Relaxed crystal structures

Pb5Zr3Ti2O15 (Cm), relaxed in r2SCANh:
{"group": "Cm", "cell": {"a": 17.246, "b": 5.765, "c": 7.173, "beta": 105.5}, "sites": [["Pb", "2a", 0, 0, 0], ["Pb", "2a", 0.1831, 0, 0.801], ["Pb", "2a", 0.3997, 0, 0.6043], ["Pb", "2a", 0.5895, 0, 0.4033], ["Pb", "2a", 0.781, 0, 0.1876], ["Zr", "2a", 0.3885, 0, 0.0539], ["Zr", "2a", 0.7892, 0, 0.6546], ["Zr", "2a", 0.9902, 0, 0.4535], ["Ti", "2a", 0.1925, 0, 0.2639], ["Ti", "2a", 0.5918, 0, 0.8625], ["O", "2a", 0.0918, 0, 0.3157], ["O", "2a", 0.2807, 0, 0.1222], ["O", "2a", 0.4907, 0, 0.9148], ["O", "2a", 0.6835, 0, 0.7282], ["O", "2a", 0.8812, 0, 0.5066], ["O", "4b", 0.0427, 0.2636, 0.6329], ["O", "4b", 0.1385, 0.2484, 0.0201], ["O", "4b", 0.2359, 0.2524, 0.4123], ["O", "4b", 0.3436, 0.2381, 0.8209], ["O", "4b", 0.4469, 0.2583, 0.2239]]}

ZnTiN2 (Pna21), relaxed in r2SCANh:
{"group": "Pna2_1", "cell": {"a": 5.647, "b": 6.52, "c": 5.177}, "sites": [["Zn", "4a", 0.0865, 0.1238, 0], ["Ti", "4a", 0.0831, 0.6258, 0.0003], ["N", "4a", 0.0704, 0.614, 0.6301], ["N", "4a", 0.0904, 0.1356, 0.6045]]}

BaTi(BO3)2 (R-3), relaxed in r2SCANh:
{"group": "R-3", "cell": {"a": 5.024, "c": 16.427}, "sites": [["Ba", "3a", 0, 0, 0], ["Ti", "3b", 0, 0, 0.5], ["B", "6c", 0, 0, 0.2336], ["O", "18f", 0.0238, 0.4663, 0.9032]]}

Pb2ZrTiO6 (P4mm), relaxed in r2SCANh:
{"group": "P4mm", "cell": {"a": 5.632, "c": 4.317}, "sites": [["Pb", "2c", 0.5, 0, 0], ["Zr", "1a", 0, 0, 0.4377], ["Ti", "1b", 0.5, 0.5, 0.4475], ["O", "1a", 0, 0, 0.8935], ["O", "1b", 0.5, 0.5, 0.849], ["O", "4d", 0.2584, 0.2584, 0.3518]]}

Pb2ZrTiO6 (I4mm), relaxed in r2SCANh:
{"group": "I4mm", "cell": {"a": 5.666, "c": 8.403}, "sites": [["Pb", "4b", 0, 0.5, 0], ["Zr", "2a", 0, 0, 0.2232], ["Ti", "2a", 0, 0, 0.7202], ["O", "2a", 0, 0, 0.4523], ["O", "2a", 0, 0, 0.9342], ["O", "8c", 0.2573, 0.2573, 0.1824]]}

Ga4TiO8 (C2/m), relaxed in r2SCANh:
{"group": "C2/m", "cell": {"a": 12.192, "b": 3.015, "c": 9.465, "beta": 124.29}, "sites": [["Ga", "4i", 0.2403, 0, 0.6362], ["Ga", "4i", 0.4642, 0, 0.2877], ["Ti", "2a", 0, 0, 0], ["O", "4i", 0.1075, 0, 0.6888], ["O", "4i", 0.1655, 0, 0.2202], ["O", "4i", 0.3547, 0, 0.5407], ["O", "4i", 0.4429, 0, 0.0795]]}

Sr2Ti6O11N2 (Cm), relaxed in r2SCANh:
{"group": "Cm", "cell": {"a": 14.832, "b": 3.837, "c": 9.199, "beta": 99.18}, "sites": [["Sr", "2a", 0, 0, 0], ["Sr", "2a", 0.0907, 0, 0.5375], ["Ti", "2a", 0.303, 0, 0.986], ["Ti", "2a", 0.3835, 0, 0.3099], ["Ti", "2a", 0.4256, 0, 0.6697], ["Ti", "2a", 0.6665, 0, 0.8526], ["Ti", "2a", 0.72, 0, 0.1934], ["Ti", "2a", 0.7803, 0, 0.5217], ["O", "2a", 0.3051, 0, 0.5209], ["O", "2a", 0.3954, 0, 0.8562], ["O", "2a", 0.4352, 0, 0.1498], ["O", "2a", 0.4783, 0, 0.4717], ["O", "2a", 0.5482, 0, 0.7497], ["O", "2a", 0.6189, 0, 0.0444], ["O", "2a", 0.6753, 0, 0.3695], ["O", "2a", 0.707, 0, 0.6549], ["O", "2a", 0.7961, 0, -0.0048], ["O", "2a", 0.8504, 0, 0.3327], ["O", "2a", 0.9064, 0, 0.6448], ["N", "2a", 0.19, 0, 0.8617], ["N", "2a", 0.2561, 0, 0.1798]]}

Sr2Ti6O11N2 (C2/m), relaxed in r2SCANh:
{"group": "C2/m", "cell": {"a": 14.84, "b": 3.836, "c": 9.186, "beta": 98.71}, "sites": [["Sr", "4i", 0.4504, 0, 0.2294], ["Ti", "4i", 0.1205, 0, 0.0895], ["Ti", "4i", 0.1647, 0, 0.4395], ["Ti", "4i", 0.2427, 0, 0.7741], ["O", "2a", 0, 0, 0], ["O", "4i", 0.2452, 0, 0.2478], ["O", "4i", 0.1556, 0, 0.8957], ["O", "4i", 0.1196, 0, 0.606], ["O", "4i", 0.0688, 0, 0.2906], ["O", "4i", 0.2979, 0, 0.5726], ["N", "4i", 0.3558, 0, 0.893]]}

Na2Ti6O13 (C2/m), relaxed in r2SCANh:
{"group": "C2/m", "cell": {"a": 15.076, "b": 3.717, "c": 9.172, "beta": 98.95}, "sites": [["Na", "4i", 0.4618, 0, 0.267], ["Ti", "4i", 0.1146, 0, 0.0955], ["Ti", "4i", 0.1656, 0, 0.4355], ["Ti", "4i", 0.2272, 0, 0.7699], ["O", "2a", 0, 0, 0], ["O", "4i", 0.2404, 0, 0.2461], ["O", "4i", 0.1627, 0, 0.9127], ["O", "4i", 0.1266, 0, 0.6143], ["O", "4i", 0.0701, 0, 0.2919], ["O", "4i", 0.2973, 0, 0.5711], ["O", "4i", 0.3557, 0, 0.8819]]}
